Relaxed point defects in AgSiGaS4 (I-4)

Each is one defect in a periodic cell, named by the atoms that it adds and removes. Nearby atoms may have rearranged, and its site needn't be the most stable one. Unless it was free, the lattice is the bulk crystal's, which may come from another functional.

One Ga vacancy (Ag9Ga8S36Si9, net moment 1 μB), relaxed in r2SCAN:
62
Lattice="-8.3723 -2.7908 -4.8377 11.163 -5.5815 0 8.3723 -8.3723 14.5132" pbc="T T T"
S 1.128 -6.841 -3.671
Ga -2.63 -5.528 -2.365
S -3.939 -4.001 -1.252
S -1.586 -1.525 -1.269
S -1.478 -7.136 -1.204
S 3.479 -6.373 -1.12
S 2.105 -4.756 -1.102
Si 8.38 -8.314 0.015
Ag -5.53 -5.593 -0.027
Ag 5.675 -5.518 -0.038
Si 2.688 -8.117 0.055
Ag -0.03 -5.502 0.132
Si 2.948 -3.012 0.052
S 4.127 -9.339 1.034
S 1.503 -1.751 0.99
S 7.166 -7.069 1.253
S -1.58 -3.937 1.316
S 1.473 -7.134 1.466
S 4.16 -4.023 1.45
Ga 5.603 -8.274 2.424
Ga 11.188 -8.316 2.444
Ga -0.064 -8.434 2.53
S 6.785 -9.885 3.546
S 10.024 -6.627 3.521
S 1.222 -9.985 3.605
S -1.243 -6.82 3.641
S 4.382 -6.777 3.63
S 1.203 -4.31 3.598
Si 5.608 -11.174 4.797
Ag 8.465 -8.296 4.751
Si 11.161 -11.151 4.854
Ag 2.821 -8.419 4.868
Si 5.63 -5.552 4.864
S 6.849 -12.387 6.03
S 4.365 -10.034 6.095
S 9.932 -9.914 6.081
S 1.261 -6.776 6.074
S 6.838 -6.825 6.084
S 4.404 -4.332 6.113
Ga 2.818 -11.287 7.247
Ga 8.39 -11.181 7.224
Ga 2.858 -5.603 7.241
S 4.105 -7.236 8.228
S 9.59 -12.76 8.349
S 1.649 -9.675 8.342
S 7.156 -9.653 8.406
S 12.777 -9.625 8.378
Ag 11.091 -16.616 9.612
Si 8.373 -14.045 9.592
Ag 5.542 -11.265 9.641
Ag 11.242 -11.3 9.645
Si 2.831 -8.345 9.574
Si 8.385 -8.459 9.679
Ag 5.533 -5.707 9.652
S 12.811 -12.797 10.798
S 7.217 -12.738 10.878
S 9.641 -9.704 10.889
S 4.027 -9.62 10.85
S 7.174 -7.219 10.925
Ga 5.529 -8.383 12.027
S 15.461 -12.336 13.066
S 12.402 -10.134 13.201
